Relaxed surfaces of PtGe (P63/mmc)

Miller indices refer to the conventional cell with roughly a = 3.8 Å, c = 5.4 Å. A slab's termination, or an adsorbate's site, needn't be the most stable one. Unless it was free, the lattice is the bulk crystal's, which may come from another functional.

A (10-10) slab (6 Ge and 6 Pt atoms), relaxed in r2SCAN:
12
Lattice="3.8354 0 0 0 5.3788 0 0 0 23.0775" pbc="T T F"
Ge 0 4.034 7.208
Pt 1.918 2.699 8.342
Pt 1.918 5.369 8.342
Ge 0 1.345 9.277
Ge 1.918 4.034 10.459
Pt 0 0 11.539
Pt 0 2.689 11.539
Ge 1.918 1.345 12.618
Ge 0 4.034 13.8
Pt 1.918 0.009 14.735
Pt 1.918 2.68 14.735
Ge 0 1.345 15.87

A (10-10) slab with H added as an adsorbate (12 Ge, 1 H and 12 Pt atoms), relaxed in r2SCAN with the first 14 atoms held:
25
Lattice="3.8354 5.3788 0 -3.8354 5.3788 0 0 0 23.0775" pbc="T T F"
Ge 0 4.034 5.958
Ge 0 9.413 5.958
Pt -1.918 2.699 7.092
Pt 1.918 2.699 7.092
Pt -1.918 5.369 7.092
Pt 1.918 5.369 7.092
Ge 0 1.345 8.027
Ge 0 6.723 8.027
Ge -1.918 4.034 9.209
Ge 1.918 4.034 9.209
Pt 0 0 10.289
Pt 0 2.689 10.289
Pt 0 5.379 10.289
Pt 0 8.068 10.289
Ge -1.918 6.723 11.349
Ge 1.918 6.723 11.349
Ge 0 4.108 12.562
Ge 0 9.339 12.562
Pt -1.882 2.683 13.477
Pt 1.882 2.683 13.477
Pt -1.954 5.386 13.477
Pt 1.954 5.386 13.477
Ge 0 1.345 14.526
Ge 0 6.723 14.583
H 0 1.345 16.065

A (10-10) slab with H added as an adsorbate (12 Ge, 1 H and 12 Pt atoms), relaxed in r2SCAN with the first 14 atoms held:
25
Lattice="3.8354 5.3788 0 -3.8354 5.3788 0 0 0 23.0775" pbc="T T F"
Ge 0 4.034 5.958
Ge 0 9.413 5.958
Pt -1.918 2.699 7.092
Pt 1.918 2.699 7.092
Pt -1.918 5.369 7.092
Pt 1.918 5.369 7.092
Ge 0 1.345 8.027
Ge 0 6.723 8.027
Ge -1.918 4.034 9.209
Ge 1.918 4.034 9.209
Pt 0 0 10.289
Pt 0 2.689 10.289
Pt 0 5.379 10.289
Pt 0 8.068 10.289
Ge -1.917 6.673 11.406
Ge 1.918 6.774 11.406
Ge 0.005 4.034 12.52
Ge -0.001 9.413 12.519
Pt 1.921 5.394 13.475
Pt -1.915 8.053 13.475
Pt -1.917 5.382 13.668
Pt 1.918 8.065 13.668
Ge 0.001 1.346 14.68
Ge 0.001 6.722 14.68
H -1.925 4.034 14.808

A (10-10) slab with CO added as an adsorbate (1 C, 12 Ge, 1 O and 12 Pt atoms), relaxed in r2SCAN with the first 14 atoms held:
26
Lattice="3.8354 5.3788 0 -3.8354 5.3788 0 0 0 23.0775" pbc="T T F"
Ge 0 4.034 5.958
Ge 0 9.413 5.958
Pt -1.918 2.699 7.092
Pt 1.918 2.699 7.092
Pt -1.918 5.369 7.092
Pt 1.918 5.369 7.092
Ge 0 1.345 8.027
Ge 0 6.723 8.027
Ge -1.918 4.034 9.209
Ge 1.918 4.034 9.209
Pt 0 0 10.289
Pt 0 2.689 10.289
Pt 0 5.379 10.289
Pt 0 8.068 10.289
Ge 1.918 6.69 11.319
Ge -1.918 6.617 11.521
Ge 0.025 4.167 12.533
Ge -0.026 9.544 12.534
Pt -1.918 2.768 13.297
Pt 1.915 2.764 13.52
Pt 1.917 5.487 13.529
Pt -1.917 5.434 13.842
Ge -0.077 1.648 14.682
Ge 0.075 7.03 14.681
C -1.917 4.802 15.67
O -1.917 4.45 16.754

A (10-10) slab with CO added as an adsorbate (1 C, 12 Ge, 1 O and 12 Pt atoms), relaxed in r2SCAN with the first 14 atoms held:
26
Lattice="3.8354 5.3788 0 -3.8354 5.3788 0 0 0 23.0775" pbc="T T F"
Ge 0 4.034 5.958
Ge 0 9.413 5.958
Pt -1.918 2.699 7.092
Pt 1.918 2.699 7.092
Pt -1.918 5.369 7.092
Pt 1.918 5.369 7.092
Ge 0 1.345 8.027
Ge 0 6.723 8.027
Ge -1.918 4.034 9.209
Ge 1.918 4.034 9.209
Pt 0 0 10.289
Pt 0 2.689 10.289
Pt 0 5.379 10.289
Pt 0 8.068 10.289
Ge -1.918 6.706 11.424
Ge 1.918 6.742 11.422
Ge 0.048 4.034 12.503
Ge -0.043 9.413 12.506
Pt 1.918 5.403 13.539
Pt -1.917 8.044 13.541
Pt -1.912 2.707 13.698
Pt -1.912 5.362 13.706
Ge 0.001 1.339 14.749
Ge 0.004 6.727 14.749
C -1.902 4.032 15.277
O -1.894 4.03 16.436

A (10-10) slab (12 Ge and 12 Pt atoms), relaxed in r2SCAN with the first 14 atoms held:
24
Lattice="3.8354 5.3788 0 -3.8354 5.3788 0 0 0 23.0775" pbc="T T F"
Ge 0 4.034 5.958
Ge 0 9.413 5.958
Pt -1.918 2.699 7.092
Pt 1.918 2.699 7.092
Pt -1.918 5.369 7.092
Pt 1.918 5.369 7.092
Ge 0 1.345 8.027
Ge 0 6.723 8.027
Ge -1.918 4.034 9.209
Ge 1.918 4.034 9.209
Pt 0 0 10.289
Pt 0 2.689 10.289
Pt 0 5.379 10.289
Pt 0 8.068 10.289
Ge -1.918 6.722 11.366
Ge 1.918 6.724 11.365
Ge 0 4.035 12.548
Ge 0 9.414 12.549
Pt -1.917 5.39 13.48
Pt 1.917 5.39 13.478
Pt -1.917 8.06 13.477
Pt 1.918 8.06 13.479
Ge 0 1.347 14.611
Ge 0 6.727 14.612
